Relaxed surfaces of ScTa2O6 (P321)

Miller indices refer to the conventional cell with roughly a = 8.9 Å, c = 4.6 Å. A slab's termination, or an adsorbate's site, needn't be the most stable one. Unless it was free, the lattice is the bulk crystal's, which may come from another functional.

A (10-10) slab (18 O, 3 Sc and 6 Ta atoms, net moment 2.9 μB), relaxed in RPBE:
27
Lattice="4.6442 0 0 0 8.9807 0 0 0 22.0756" pbc="T T F"
O 2.025 7.239 7.389
O 0.944 1.378 7.488
O 1.294 4.395 7.696
Sc 2.277 0.049 8.346
Ta 0.29 2.887 8.365
Ta 2.286 5.852 8.624
O 3.655 4.553 9.137
O 3.374 1.616 9.299
O 3.499 7.43 9.467
O 1.154 6.134 10.11
O 1.221 0.13 10.174
O 1.098 2.995 10.18
Ta 2.322 1.635 11.038
Sc 0 4.585 11.038
Ta 0 7.735 11.038
O 3.424 0.13 11.902
O 3.547 2.995 11.896
O 3.49 6.134 11.965
O 1.145 7.43 12.609
O 1.27 1.616 12.777
O 0.989 4.553 12.938
Ta 2.358 5.852 13.452
Sc 2.367 0.049 13.73
Ta 4.354 2.887 13.711
O 3.35 4.395 14.38
O 3.7 1.378 14.587
O 2.619 7.239 14.686

A (10-10) slab with O added as an adsorbate (37 O, 6 Sc and 12 Ta atoms, net moment 3.9 μB), relaxed in RPBE with the first 30 atoms held:
55
Lattice="-9.2884 0 0 -4.6442 -8.9807 0 0 0 22.0756" pbc="T T F"
O -7.264 -1.742 6.139
O -2.619 -1.742 6.139
O -12.988 -7.602 6.238
O -8.344 -7.602 6.238
O -7.995 -4.585 6.446
O -3.35 -4.585 6.446
Sc -11.655 -8.932 7.096
Sc -7.011 -8.932 7.096
Ta -8.999 -6.094 7.115
Ta -4.354 -6.094 7.115
Ta -7.002 -3.128 7.374
Ta -2.358 -3.128 7.374
O -10.277 -4.427 7.887
O -5.633 -4.427 7.887
O -10.559 -7.364 8.049
O -5.915 -7.364 8.049
O -5.789 -1.551 8.217
O -1.145 -1.551 8.217
O -12.712 -8.85 8.924
O -8.068 -8.85 8.924
O -8.191 -5.986 8.93
O -3.547 -5.986 8.93
O -8.134 -2.847 8.86
O -3.49 -2.847 8.86
Ta -11.611 -7.346 9.788
Ta -6.966 -7.346 9.788
Sc -9.288 -4.396 9.788
Sc -4.644 -4.396 9.788
Ta -9.288 -1.246 9.788
Ta -4.644 -1.246 9.788
O -5.806 -5.989 10.503
O -10.495 -8.877 10.627
O -5.883 -8.898 10.614
O -10.389 -6 10.65
O -5.775 -2.851 10.671
O -10.418 -2.849 10.697
O -3.509 -1.599 11.312
O -8.139 -1.529 11.313
O -8.068 -7.393 11.465
O -12.618 -7.388 11.552
O -3.605 -4.455 11.639
O -8.286 -4.443 11.646
Ta -6.871 -3.209 12.193
Ta -2.24 -3.176 12.209
Ta -9.528 -6.129 12.437
Sc -11.542 -8.97 12.502
Sc -6.965 -8.935 12.485
Ta -4.626 -6.13 12.743
O -5.89 -4.564 13.049
O -10.486 -4.569 13.097
O -5.738 -7.614 13.2
O -10.144 -7.661 13.287
O -6.675 -1.779 13.402
O -2.059 -1.775 13.418
O -3.612 -6.068 14.16

A (10-10) slab with Cl added as an adsorbate (1 Cl, 36 O, 6 Sc and 12 Ta atoms, net moment 4.8 μB), relaxed in RPBE with the first 30 atoms held:
55
Lattice="-9.2884 0 0 -4.6442 -8.9807 0 0 0 22.0756" pbc="T T F"
O -7.264 -1.742 6.139
O -2.619 -1.742 6.139
O -12.988 -7.602 6.238
O -8.344 -7.602 6.238
O -7.995 -4.585 6.446
O -3.35 -4.585 6.446
Sc -11.655 -8.932 7.096
Sc -7.011 -8.932 7.096
Ta -8.999 -6.094 7.115
Ta -4.354 -6.094 7.115
Ta -7.002 -3.128 7.374
Ta -2.358 -3.128 7.374
O -10.277 -4.427 7.887
O -5.633 -4.427 7.887
O -10.559 -7.364 8.049
O -5.915 -7.364 8.049
O -5.789 -1.551 8.217
O -1.145 -1.551 8.217
O -12.712 -8.85 8.924
O -8.068 -8.85 8.924
O -8.191 -5.986 8.93
O -3.547 -5.986 8.93
O -8.134 -2.847 8.86
O -3.49 -2.847 8.86
Ta -11.611 -7.346 9.788
Ta -6.966 -7.346 9.788
Sc -9.288 -4.396 9.788
Sc -4.644 -4.396 9.788
Ta -9.288 -1.246 9.788
Ta -4.644 -1.246 9.788
O -10.513 -8.856 10.646
O -5.895 -8.877 10.628
O -10.398 -5.995 10.663
O -5.72 -6.023 10.682
O -10.442 -2.85 10.72
O -5.795 -2.851 10.687
O -3.516 -1.564 11.351
O -8.146 -1.54 11.354
O -8.071 -7.378 11.455
O -12.658 -7.351 11.592
O -8.286 -4.446 11.644
O -3.624 -4.44 11.663
Ta -2.241 -3.182 12.229
Ta -6.915 -3.147 12.181
Ta -9.52 -6.116 12.427
Sc -2.394 -0.024 12.424
Sc -11.533 -8.95 12.494
Ta -4.812 -6.133 12.575
O -5.944 -4.591 13.027
O -10.476 -4.563 13.118
O -5.814 -7.556 13.164
O -10.143 -7.638 13.296
O -6.64 -1.757 13.417
O -2.04 -1.764 13.431
Cl -3.598 -6.009 14.608

A (10-10) slab (36 O, 6 Sc and 12 Ta atoms, net moment 5.8 μB), relaxed in RPBE with the first 30 atoms held:
54
Lattice="-9.2884 0 0 -4.6442 -8.9807 0 0 0 22.0756" pbc="T T F"
O -7.264 -1.742 6.139
O -2.619 -1.742 6.139
O -12.988 -7.602 6.238
O -8.344 -7.602 6.238
O -7.995 -4.585 6.446
O -3.35 -4.585 6.446
Sc -11.655 -8.932 7.096
Sc -7.011 -8.932 7.096
Ta -8.999 -6.094 7.115
Ta -4.354 -6.094 7.115
Ta -7.002 -3.128 7.374
Ta -2.358 -3.128 7.374
O -10.277 -4.427 7.887
O -5.633 -4.427 7.887
O -10.559 -7.364 8.049
O -5.915 -7.364 8.049
O -5.789 -1.551 8.217
O -1.145 -1.551 8.217
O -12.712 -8.85 8.924
O -8.068 -8.85 8.924
O -8.191 -5.986 8.93
O -3.547 -5.986 8.93
O -8.134 -2.847 8.86
O -3.49 -2.847 8.86
Ta -11.611 -7.346 9.788
Ta -6.966 -7.346 9.788
Sc -9.288 -4.396 9.788
Sc -4.644 -4.396 9.788
Ta -9.288 -1.246 9.788
Ta -4.644 -1.246 9.788
O -10.386 -5.984 10.645
O -5.742 -5.986 10.648
O -10.507 -8.849 10.651
O -5.864 -8.85 10.652
O -10.442 -2.847 10.716
O -5.799 -2.846 10.714
O -8.143 -1.552 11.357
O -3.5 -1.551 11.358
O -12.662 -7.366 11.528
O -8.019 -7.364 11.528
O -8.3 -4.425 11.687
O -3.655 -4.425 11.686
Ta -6.931 -3.127 12.201
Ta -2.286 -3.127 12.202
Sc -11.563 -8.928 12.48
Sc -6.923 -8.932 12.48
Ta -9.578 -6.093 12.461
Ta -4.934 -6.093 12.462
O -10.582 -4.586 13.128
O -5.938 -4.583 13.129
O -10.232 -7.602 13.339
O -5.593 -7.6 13.334
O -6.673 -1.741 13.437
O -2.024 -1.742 13.438

A (0001) slab (54 O, 9 Sc and 18 Ta atoms, net moment 2.6 μB), relaxed in r2SCAN with the first 36 atoms held:
81
Lattice="8.858 0 0 -4.429 7.6712 0 0 0 28.5335" pbc="T T F"
O 5.975 1.585 11.902
O 2.814 1.704 11.902
O -1.492 4.129 11.924
O 1.599 4.314 11.924
O 4.498 4.382 11.902
O -0.107 6.899 11.924
O 0.066 1.801 12.03
O -2.903 6.714 12.03
O 2.836 6.828 12.03
Sc 0 0 13.101
Ta 5.69 0 13.101
Ta 1.584 2.744 13.101
Ta -2.845 4.927 13.101
O 7.265 0.843 14.172
O 1.526 0.958 14.172
O 4.495 5.871 14.172
O 4.322 0.772 14.278
O 0.069 3.289 14.301
O 6.028 3.357 14.278
O 2.937 3.542 14.278
O -1.615 5.967 14.301
O 1.546 6.087 14.301
Ta 2.744 0 15.391
Ta -1.372 2.376 15.391
Sc 4.429 2.557 15.418
Sc 0 5.114 15.364
Ta 3.057 5.295 15.391
O 5.975 1.585 16.481
O 2.814 1.704 16.481
O -1.492 4.129 16.504
O 1.599 4.314 16.504
O 4.498 4.382 16.481
O -0.107 6.899 16.504
O 0.066 1.801 16.609
O -2.903 6.714 16.609
O 2.836 6.828 16.609
O 0.469 1.936 7.552
O -2.986 6.297 7.552
O 2.517 7.109 7.552
Sc 0 0 8.15
Ta 1.092 2.832 9.017
Ta -2.523 5.31 9.017
Ta 1.431 7.201 9.017
O -0.591 3.796 9.433
O 1.437 5.261 9.433
O -0.846 6.286 9.433
O 1.53 0.935 9.567
O 7.283 0.857 9.567
O 4.474 5.879 9.567
O 4.445 0.819 9.725
O 2.915 3.412 9.725
O 5.926 3.44 9.725
Ta -1.341 2.375 10.649
Ta 3.042 5.322 10.649
Ta -1.702 7.645 10.649
Sc 4.429 2.557 10.788
Sc 0 5.114 11.037
Sc 0 0 17.665
Ta 1.499 2.768 17.702
Ta -2.781 4.989 17.702
Ta 1.282 7.586 17.702
O 0.055 3.383 18.737
O -1.527 5.933 18.737
O 1.472 6.027 18.737
O 7.317 0.752 18.787
O 1.422 0.959 18.787
O 4.549 5.961 18.787
O 4.401 0.757 18.988
O 6.002 3.433 18.988
O 2.884 3.481 18.988
Ta 2.851 0.104 19.905
Ta 7.342 2.417 19.905
Ta 3.094 5.15 19.905
Sc 0 5.114 20.284
Sc 4.429 2.557 20.45
O 2.89 1.511 21.066
O 6.104 1.748 21.066
O -0.639 3.443 21.144
O 4.292 4.413 21.066
O 1.767 5.396 21.144
O -1.128 6.503 21.144

A (10-10) slab (36 O, 6 Sc and 12 Ta atoms, net moment 4.7 μB), relaxed in r2SCAN:
54
Lattice="4.5797 0 0 0 8.858 0 0 0 29.6557" pbc="T T F"
O 1.899 7.131 7.438
O 0.939 1.337 7.49
O 1.272 4.352 7.717
Sc 2.266 0.035 8.334
Ta 0.276 2.837 8.327
Ta 2.231 5.776 8.659
O 3.585 4.474 9.148
O 3.348 1.618 9.292
O 3.473 7.347 9.399
O 1.235 0.092 10.144
O 1.112 6.019 10.145
O 1.063 2.931 10.153
Ta 2.335 1.664 10.987
Sc 4.5 4.464 11.009
Ta 4.563 7.629 11.003
O 3.422 0.133 11.781
O 3.519 6.091 11.828
O 3.496 2.911 11.935
O 1.217 7.336 12.552
O 1.209 1.587 12.673
O 1.077 4.375 12.767
Ta 2.273 5.786 13.382
Sc 2.24 0.005 13.6
Ta 0.019 2.83 13.737
O 3.422 4.343 14.251
O 3.378 7.266 14.371
O 3.431 1.496 14.521
O 1.149 5.925 15.134
O 1.201 2.837 15.285
O 1.158 8.772 15.405
Ta 4.561 7.259 15.918
Sc 2.34 4.434 16.056
Ta 2.307 1.357 16.274
O 3.503 8.804 16.888
O 3.371 6.016 16.983
O 3.363 2.907 17.104
O 1.084 7.34 17.72
O 1.061 1.662 17.828
O 1.158 4.562 17.875
Sc 0.079 0.035 18.647
Ta 0.017 3.2 18.653
Ta 2.245 6.093 18.669
O 3.468 1.59 19.511
O 3.345 4.521 19.512
O 3.517 7.36 19.503
O 1.107 2.918 20.257
O 1.231 6.047 20.363
O 0.994 0.045 20.507
Ta 2.349 1.347 20.997
Sc 2.314 4.464 21.322
Ta 4.304 7.266 21.329
O 3.308 8.781 21.939
O 2.68 2.702 22.218
O 3.64 5.766 22.166

A (11-21) slab (72 O, 12 Sc and 24 Ta atoms, net moment 5.7 μB), relaxed in r2SCAN with the first 42 atoms held:
108
Lattice="9.9718 0 0 -1.831 9.8023 0 0 0 27.548" pbc="T T F"
O 8.259 7.464 11.608
O 6.275 0.803 11.662
Ta 1.936 2.332 11.711
O 2.3 4.268 11.683
Ta 7.695 5.547 11.937
Ta 4.04 8.583 11.937
O 1.318 0.379 12.072
O 3.284 6.773 12.123
O 7.257 3.59 12.214
Ta 7.717 9.292 12.237
O 3.717 1.808 12.52
Ta 5.614 2.465 12.47
Ta 1.392 5.971 12.47
O -0.363 5.107 12.624
O 5.877 8.395 12.625
Sc 9.18 3.049 12.904
Sc 1.336 9.614 12.941
O 4.757 4.229 13.173
O 8.753 1.013 13.276
O 0.718 7.617 13.299
O 1.153 2.596 13.62
O 3.198 8.999 13.731
O 7.174 5.819 13.817
O 8.158 8.503 14.115
O 2.197 5.313 14.187
O 6.168 1.882 14.26
Sc 6.31 7.598 14.515
O 2.221 0.194 14.792
O 8.378 3.335 14.846
Ta 4.04 4.864 14.895
O 4.403 6.801 14.867
Ta 7.974 1.313 15.12
Ta -0.173 8.08 15.12
O 3.421 2.911 15.256
O 5.387 9.305 15.307
Ta 1.68 2.022 15.421
O -0.612 6.123 15.398
O 5.821 4.341 15.703
Ta 7.717 4.997 15.653
Ta 3.496 8.504 15.653
O -0.161 1.126 15.809
O 1.74 7.639 15.807
O 2.879 0.739 7.554
O 4.166 3.29 7.625
O 0.314 2.093 7.848
O 8.209 0.194 7.965
Sc 2.365 2.609 8.043
O 0.207 6.501 8.021
O 6.098 4.978 8.421
O 2.273 8.08 8.549
Ta 9.846 0.398 8.708
O 7.26 7.629 8.687
Ta 5.576 3.153 8.813
O 1.241 4.238 8.819
Ta 1.796 6.197 8.946
O 5.189 1.098 8.981
O 7.488 2.691 8.959
Ta 1.611 9.745 9.122
Ta 5.725 6.688 9.169
Ta -0.566 3.261 9.262
O -0.322 9.09 9.338
O 3.684 5.799 9.394
Sc -0.978 7.069 9.516
Sc 7.032 0.485 9.582
O 2.55 1.766 9.913
O 4.818 8.322 10.111
O 8.543 5.035 10.156
O 8.995 0.103 10.501
O 5.031 3.331 10.601
O 0.968 6.554 10.569
O 0.061 2.819 10.997
O 5.974 5.991 11.028
O 2.275 9.195 11.116
Sc 4.148 5.094 11.314
Sc 1.253 5.543 16.076
Sc 5.248 2.322 16.29
O 6.837 6.761 16.349
O 0.896 3.566 16.441
O 4.621 0.188 16.561
O 7.237 1.851 16.819
O 3.209 5.228 16.777
O -0.78 8.448 16.98
O 2.147 1.263 17.335
O 8.243 4.442 17.423
O 4.265 7.844 17.423
Sc 0.257 0.516 17.916
O 0.499 5.919 17.978
O 6.464 9.447 18.082
Ta 3.941 1.015 18.199
Ta 6.152 7.519 18.236
O 4.246 2.952 18.3
Ta 0.166 3.913 18.516
O 9.366 2.152 18.586
Ta 3.631 4.767 18.552
O 5.49 5.456 18.583
Ta -0.219 7.729 18.606
Ta 7.022 1.28 18.674
O 1.518 8.571 18.67
O 7.853 6.839 18.93
O 1.934 3.791 19.085
Sc 7.346 4.758 19.217
Sc 3.384 8.002 19.311
O 5.473 0.335 19.397
O -0.943 9.187 19.476
O 6.856 2.828 19.601
O 3.052 6.107 19.706
O 5.307 7.807 19.839
O -0.785 4.549 19.956

A (21-31) slab (90 O, 15 Sc and 30 Ta atoms, net moment 10.5 μB), relaxed in r2SCAN with the first 53 atoms held:
135
Lattice="9.9718 0 0 0.2724 12.7391 0 0 0 27.3074" pbc="T T F"
O 2.197 7.449 11.422
O 5.387 11.595 11.508
O 7.708 0.553 11.588
Sc 3.167 1.811 11.59
O 8.753 3.058 11.614
O 1.153 4.677 11.551
Ta 9.799 10.362 11.634
O 4.403 9.06 11.708
Ta 3.496 10.905 12.044
Ta 4.04 7.192 12.219
O 6.168 4.146 12.35
O 9.36 8.536 12.392
O 1.74 10.107 12.409
O 2.821 12.706 12.435
O 5.029 1.413 12.508
O 8.378 5.699 12.554
Ta 7.717 7.51 12.92
O 9.989 1.029 13.004
O 3.421 5.391 13.057
O 5.821 6.887 13.133
Sc 1.312 8.185 13.195
O 6.861 9.395 13.16
O 2.221 2.644 13.287
Ta 7.974 3.81 13.325
Ta 1.68 4.572 13.439
O 9.277 11.095 13.387
Sc 8.141 0.252 13.617
O 4.3 10.697 13.872
O 7.218 2.104 13.958
O 9.811 3.8 14.038
Sc 5.27 5.059 14.04
O 3.256 7.925 14.001
Ta 1.658 0.87 14.084
O 0.885 6.306 14.064
O 6.507 12.308 14.158
Ta 5.327 1.414 14.494
Ta 6.143 10.44 14.669
O 8.271 7.394 14.799
O 1.492 11.784 14.842
O 3.571 0.616 14.859
O 4.652 3.215 14.885
O 7.132 4.661 14.958
O 0.509 8.947 15.004
Ta 9.82 10.758 15.37
O 2.12 4.277 15.454
O 5.525 8.639 15.506
O 7.924 10.135 15.583
Sc 3.415 11.433 15.645
O 8.964 12.643 15.61
O 4.324 5.892 15.736
O 1.136 1.604 15.837
Ta 10.077 7.058 15.775
Ta 3.783 7.819 15.888
O 5.178 1.573 7.331
O 2.222 10.292 7.631
O 9.167 11.47 7.754
O 4.418 11.863 7.755
O 1.803 0.346 7.953
Ta 3.57 1.013 8.148
O 6.167 7.05 8.159
Sc 6.922 1.461 8.326
O 2.768 2.839 8.289
O 8.232 8.778 8.343
O 5.022 4.595 8.635
Ta 3.841 10.291 8.559
Ta 7.779 10.626 8.605
Sc 1.035 11.566 8.602
Sc 4.34 6.449 8.711
O 3.169 8.218 8.841
O 0.208 4.04 9.117
O 2.342 5.776 9.131
O 5.718 9.822 9.126
O 8.828 1.512 9.195
Ta 7.642 7.172 9.244
O 6.905 12.402 9.182
Ta 1.968 3.917 9.59
O 9.647 6.77 9.592
Ta 1.48 7.67 9.678
O 7.361 5.257 9.881
O 4.068 0.876 9.967
O 6.258 2.45 10.028
O 0.694 9.387 10.044
O 3.067 11.016 10.084
Ta 5.563 4.236 10.363
O 1.368 2.089 10.598
O 8.113 10.459 10.587
Sc 9.235 4.866 10.659
O 4.772 6.187 10.677
O 0.325 12.125 10.668
Ta 9.566 1.33 10.849
O 3.72 3.611 10.795
Ta 5.946 0.543 10.878
O 7.145 7.857 10.911
Sc 6.247 9.77 11.127
Sc 0.338 3.585 16.244
O 6.106 1.155 16.35
O 9.214 5.443 16.342
Sc 7.364 8.293 16.442
O 8.427 2.735 16.539
O 1.978 7.092 16.541
O 3.036 9.578 16.511
O 5.355 11.226 16.451
Ta 3.717 4.127 16.649
Ta 7.458 4.555 16.921
Ta 7.991 0.975 17.236
O 0.409 10.614 17.246
O 5.576 3.873 17.342
O 3.333 2.3 17.35
O 6.765 6.324 17.38
O 9.218 8.03 17.438
O 2.667 12.167 17.423
Ta 1.579 1.215 17.68
O 4.306 7.53 17.977
Sc 5.266 1.849 18.097
O 7.638 11.864 18.136
O 9.687 0.524 18.151
O 2.939 4.9 18.155
Ta 5.761 11.228 18.278
O 0.865 2.91 18.402
Ta 2.333 10.351 18.392
Sc 2.468 6.801 18.495
O 6.507 9.419 18.552
O 7.139 1.746 18.686
Ta 6.133 7.541 18.731
O 8.223 4.387 18.789
Sc 9.5 11.342 18.926
O 4.909 0.099 18.975
O 1.584 8.621 18.958
O 4.097 10.372 19.001
Ta 10.006 4.448 19.164
Ta 9.51 7.964 19.283
O 0.656 6.266 19.609
O 1.41 11.339 19.636
O 7.817 7.232 19.725
O 9.188 9.631 19.948

A (10-11) slab (54 O, 9 Sc and 18 Ta atoms, net moment 4.7 μB), relaxed in r2SCAN with the first 34 atoms held:
81
Lattice="8.858 0 0 4.429 8.9343 0 0 0 26.6977" pbc="T T F"
O 8.924 1.351 11.383
O 2.814 1.499 11.444
O 5.975 1.602 11.382
Ta 2.744 3.521 11.506
O 5.975 5.441 11.63
O 2.814 5.544 11.569
O 8.924 5.692 11.629
Ta 10.442 7.051 12.066
Ta 7.486 1.481 12.724
O 11.795 8.34 12.667
Sc 4.429 1.312 12.794
O 8.927 8.134 12.816
O 6.028 8.181 12.762
O 4.322 3.429 12.858
O 10.384 3.324 13.043
O 7.265 3.422 12.985
Ta 5.69 4.695 13.472
Sc 8.858 4.695 13.472
O 10.384 6.067 13.901
O 7.265 5.968 13.96
O 8.927 1.256 14.129
O 4.322 5.961 14.087
O 6.028 1.209 14.183
Ta 7.486 7.909 14.221
Sc 4.429 8.078 14.151
O 2.937 1.05 14.278
Ta 1.584 2.339 14.879
O 8.924 3.698 15.315
O 5.975 3.949 15.315
O 2.814 3.846 15.376
Ta 11.602 5.869 15.439
O 11.672 7.891 15.501
O 5.975 7.788 15.563
O 8.924 8.04 15.562
O 3.331 0.273 7.017
O 2.634 3.521 7.321
O 10.407 8.034 7.554
O 5.109 2.644 7.787
O 8.926 3.465 7.787
Ta 3.299 1.809 7.963
Ta 10.262 4.624 8.289
Sc 8.624 8.003 8.496
O 8.823 5.962 8.747
O 11.78 6.043 8.714
O 7.263 1.079 8.984
O 6.046 5.668 8.988
Ta 11.594 8.024 8.954
O 1.726 1.176 9.104
O 4.363 0.938 9.36
Sc 8.863 2.265 9.384
Ta 5.783 2.413 9.521
O 7.318 3.584 10.035
O 10.328 3.789 9.968
O 4.5 7.897 9.991
Sc 4.451 5.733 10.106
O 4.255 3.581 10.167
Ta 7.444 5.572 10.207
O 7.302 7.659 10.232
O 10.272 7.835 10.241
Ta 1.605 0.017 10.916
Ta 5.899 0.421 15.987
O 7.216 1.777 16.516
O 0.937 1.333 16.644
O 4.464 1.62 16.711
Sc 4.534 3.729 16.771
O 4.325 5.84 16.752
Ta 7.572 3.754 16.887
O 10.368 5.684 16.958
O 7.376 5.88 17.134
Ta 5.823 7.031 17.282
Ta 2.659 1.381 17.418
Sc 9.042 7.168 17.776
O 7.379 8.402 17.85
O 10.583 8.637 17.8
Sc 8.129 0.826 18.023
O 6.046 3.784 17.995
O 2.694 3.183 18.137
Ta 9.878 4.35 18.362
O 4.761 8.132 18.388
O 8.625 2.846 18.507
O 9.286 5.805 19.296

A (11-21) slab (72 O, 12 Sc and 24 Ta atoms, net moment 7.5 μB), relaxed in r2SCAN with the first 44 atoms held:
108
Lattice="9.9718 0 0 -1.831 9.8023 0 0 0 27.3377" pbc="T T F"
O 2.221 0.194 11.311
O 8.378 3.335 11.365
Ta 4.04 4.864 11.414
O 4.403 6.801 11.386
Ta 7.974 1.313 11.639
Ta -0.173 8.08 11.639
O 3.421 2.911 11.775
O 5.387 9.305 11.826
Ta 1.68 2.022 11.94
O -0.612 6.123 11.917
O 5.821 4.341 12.223
Ta 7.717 4.997 12.172
Ta 3.496 8.504 12.172
O -0.161 1.126 12.328
O 1.74 7.639 12.326
Sc 5.27 2.344 12.644
Sc 1.312 5.582 12.607
O 6.861 6.762 12.876
O 4.652 0.347 13.002
O 0.885 3.545 12.979
O 3.256 5.129 13.322
O 7.132 1.729 13.433
O -0.695 8.352 13.52
O 2.12 1.234 13.817
O 4.3 7.845 13.89
O 8.271 4.415 13.963
Sc 0.272 0.328 14.217
O 4.324 2.727 14.495
O 0.509 5.868 14.549
Ta 6.143 7.397 14.598
O 6.507 9.333 14.57
Ta 3.761 0.81 14.823
Ta 0.105 3.846 14.823
O 9.322 2.035 15.01
O 5.525 5.444 14.959
Ta 3.783 4.555 15.124
O 1.492 8.655 15.101
Ta 7.43 1.234 15.356
O 7.924 6.873 15.406
Ta -0.151 7.53 15.356
O 5.674 0.37 15.51
O 1.942 3.658 15.512
Sc 7.374 4.876 15.828
Sc 3.415 8.114 15.791
O 6.263 5.641 7.287
O 2.377 4.761 7.455
O 0.483 2.723 7.632
O 2.272 9.002 7.72
Sc 4.439 5.138 7.792
O 6.161 0.83 8.131
O 8.122 7.418 8.108
O 1.184 0.233 8.34
Ta 2.105 3.043 8.376
Ta 7.663 5.57 8.516
O 3.361 6.78 8.571
Ta 3.873 8.726 8.633
O 7.296 3.537 8.658
O -0.387 5.173 8.683
Ta 7.792 9.141 8.838
Ta 1.535 5.803 8.945
O 3.661 1.786 9.047
Ta 5.516 2.37 8.952
O 5.757 8.333 9.088
Sc 9.214 2.948 9.22
Sc 1.081 9.575 9.208
O 4.631 4.305 9.623
O 8.758 1.022 9.819
O 0.662 7.578 9.867
O 1.2 2.628 10.173
O 7.113 5.83 10.298
O 3.08 9.101 10.267
O 2.19 5.35 10.704
O 8.082 8.499 10.712
O 6.189 1.956 10.801
Sc 6.251 7.611 11.02
O 6.873 2.872 16.112
O 3.016 6.11 16.128
O -1.028 9.274 16.051
O 5.36 7.711 16.507
O -0.691 4.366 16.563
O 3.177 1.145 16.688
O 4.246 3.745 17.013
O 8.222 0.516 17.085
O 0.406 6.958 17.124
Sc 2.38 3.004 17.603
O 0.497 2.095 17.727
O 6.505 5.252 17.748
O 2.648 8.434 17.697
Ta 0.141 0.21 17.896
Ta 2.316 6.415 18.178
Ta 5.818 7.153 18.225
Ta 3.68 0.402 18.326
Ta 5.776 3.427 18.269
O 1.482 4.654 18.253
O 7.652 7.87 18.268
O 5.473 1.338 18.396
Ta -0.642 3.831 18.455
O 0.009 9.32 18.632
O 4.111 6.229 18.681
O 7.702 2.828 18.818
Sc 7.365 0.679 18.948
Sc -0.468 7.25 18.944
O 2.977 1.866 19.174
O 5.228 8.544 19.283
O -0.963 5.352 19.4
O 9.256 0.474 19.504
O 1.403 7.042 19.639
O 5.151 3.81 19.821

A (02-21) slab (72 O, 12 Sc and 24 Ta atoms, net moment 5.5 μB), relaxed in r2SCAN with the first 41 atoms held:
108
Lattice="8.858 0 0 -4.429 11.9475 0 0 0 26.165" pbc="T T F"
O 2.83 4.764 10.839
Ta 1.372 3.281 10.876
O -0.069 4.703 10.876
Sc 0 0 11.228
Ta 3.168 0 11.228
O -1.599 7.183 11.616
O 4.36 7.244 11.579
Ta -3.057 8.666 11.579
Sc 0 8.571 11.735
O -1.546 10.011 11.672
O 1.492 7.064 11.758
O 1.615 9.934 11.764
O 4.363 9.97 11.92
Ta -1.584 5.273 12.065
O 7.332 0.206 12.65
O 1.593 0.28 12.562
O 4.536 0.407 12.575
Ta 6.114 1.755 12.698
O 7.332 3.305 12.746
O 4.536 3.104 12.821
O 1.593 3.231 12.834
Ta 2.845 10.186 13.331
O -0.066 5.489 13.476
O 6.044 5.525 13.632
O -2.937 8.394 13.637
O 2.883 5.448 13.723
Sc 4.429 6.888 13.661
Ta 1.372 6.792 13.817
O -0.069 8.214 13.817
O 2.83 8.275 13.779
Sc 0 3.511 14.168
Ta 3.168 3.511 14.168
Ta 1.372 0.23 14.519
O 4.36 10.755 14.519
O 2.883 1.574 14.613
O -1.599 10.694 14.557
Sc 4.429 0.134 14.675
O 6.044 1.497 14.705
O 1.492 10.575 14.699
O -0.066 1.533 14.861
Ta -1.584 8.784 15.005
O 4.636 10.362 7.216
O 2.665 0.927 7.323
Sc 0.026 11.75 7.845
O 1.429 10.369 7.862
O -0.042 1.153 8.013
O 5.845 1.294 7.962
O -1.575 10.327 7.984
Ta -3.179 11.663 8.011
Sc 4.171 8.605 8.068
Ta 2.676 2.747 8.212
O 4.266 3.792 8.41
O 7.179 3.711 8.599
O 1.168 3.741 8.698
Ta 5.541 5.206 8.744
O -1.697 6.609 8.709
O 4.2 6.583 8.697
Sc -0.117 5.208 8.933
Ta 7.249 1.831 9.025
O 1.458 6.428 9.032
Ta -1.669 8.541 8.968
O 2.833 8.648 9.634
O 5.402 8.998 9.593
O 0.118 8.845 9.705
Ta 1.716 10.204 9.706
O 2.963 11.674 9.798
O 0.11 11.536 9.873
O -2.86 11.677 9.889
Ta 2.76 6.651 10.315
O -0.04 1.976 10.574
Sc 4.416 3.36 10.609
O 6.071 2.008 10.691
O 6.002 4.884 10.68
O 2.914 1.869 10.988
O 1.55 3.816 15.512
O 7.317 3.756 15.559
O 4.455 3.883 15.58
Ta 6.117 5.345 15.718
O 4.517 6.568 15.685
O -1.529 6.841 15.83
O 1.526 6.769 15.754
Ta 7.212 1.794 16.373
O -2.981 8.987 16.463
O -0.169 9.019 16.464
O -2.959 11.933 16.594
O 2.912 9.047 16.732
Sc 4.352 10.538 16.739
O -0.037 11.822 16.737
O 2.763 11.825 16.811
Ta 1.297 10.242 17.002
Ta 2.914 7.005 17.173
O -0.07 2.352 17.412
Ta 1.228 3.78 17.362
O 5.817 2.221 17.492
O 5.891 5.063 17.531
Sc -0.182 7.102 17.546
Sc 4.48 3.722 17.623
O 2.834 5.029 17.625
Ta 2.897 0.565 17.722
O 0.086 5.098 17.821
O 2.732 2.487 18.008
Ta -3.112 8.482 18.298
O 4.395 7.225 18.431
O 1.595 7.343 18.364
O 4.961 10.084 18.655
O 1.185 10.231 18.714
O -1.467 7.882 18.852
O -1.619 11.715 19.233
